Relaxed surfaces of NbSb2 (C2/m)

Miller indices refer to the conventional cell with roughly a = 10.2 Å, b = 3.6 Å, c = 8.3 Å, beta = 120.1°. A slab's termination, or an adsorbate's site, needn't be the most stable one. Unless it was free, the lattice is the bulk crystal's, which may come from another functional.

A (20-1) slab (4 Nb and 8 Sb atoms), relaxed in RPBE:
12
Lattice="3.7001 0 0 1.8501 7.3942 0 0 0 23.0487" pbc="T T F"
Sb 3.7 1.25 7.421
Sb 1.85 4.515 7.593
Nb 3.7 6.644 8.442
Nb 1.85 2.126 9.542
Sb 3.7 4.266 10.061
Sb 3.7 0.042 10.539
Sb 1.85 1.98 12.51
Sb 3.7 5.15 12.988
Nb 1.85 7.29 13.507
Nb 3.7 2.772 14.606
Sb 1.85 4.901 15.455
Sb 1.85 0.772 15.627

A (20-1) slab with H added as an adsorbate (1 H, 8 Nb and 16 Sb atoms), relaxed in RPBE with the first 12 atoms held:
25
Lattice="7.4003 0 0 1.8501 7.3942 0 0 0 23.0487" pbc="T T F"
Sb 3.7 1.25 6.171
Sb 7.4 1.25 6.171
Sb 1.85 4.515 6.343
Sb 5.55 4.515 6.343
Nb 3.7 6.644 7.192
Nb 7.4 6.644 7.192
Nb 1.85 2.126 8.292
Nb 5.55 2.126 8.292
Sb 3.7 4.266 8.811
Sb 7.4 4.266 8.811
Sb 3.7 0.042 9.289
Sb 7.4 0.042 9.289
Sb 1.863 1.985 11.274
Sb 5.556 1.98 11.267
Sb 3.713 5.209 11.721
Sb 7.399 5.165 11.75
Nb 1.854 7.306 12.233
Nb 5.565 7.324 12.302
Nb 3.712 2.838 13.356
Nb 7.405 2.786 13.372
Sb 5.576 4.929 14.193
Sb 1.85 4.951 14.171
Sb 1.83 0.808 14.393
Sb 5.59 0.802 14.406
H 3.721 2.693 15.151

A (20-1) slab with H added as an adsorbate (1 H, 8 Nb and 16 Sb atoms), relaxed in RPBE with the first 12 atoms held:
25
Lattice="7.4003 0 0 1.8501 7.3942 0 0 0 23.0487" pbc="T T F"
Sb 3.7 1.25 6.171
Sb 7.4 1.25 6.171
Sb 1.85 4.515 6.343
Sb 5.55 4.515 6.343
Nb 3.7 6.644 7.192
Nb 7.4 6.644 7.192
Nb 1.85 2.126 8.292
Nb 5.55 2.126 8.292
Sb 3.7 4.266 8.811
Sb 7.4 4.266 8.811
Sb 3.7 0.042 9.289
Sb 7.4 0.042 9.289
Sb 1.846 1.995 11.245
Sb 5.55 1.977 11.255
Sb 3.702 5.157 11.699
Sb 7.398 5.164 11.706
Nb 1.837 7.283 12.282
Nb 5.56 7.296 12.277
Nb 3.723 2.79 13.341
Nb 7.372 2.791 13.343
Sb 1.835 4.892 14.168
Sb 5.552 4.897 14.171
Sb 1.849 0.807 14.306
Sb 5.548 0.794 14.444
H 1.851 0.118 15.887
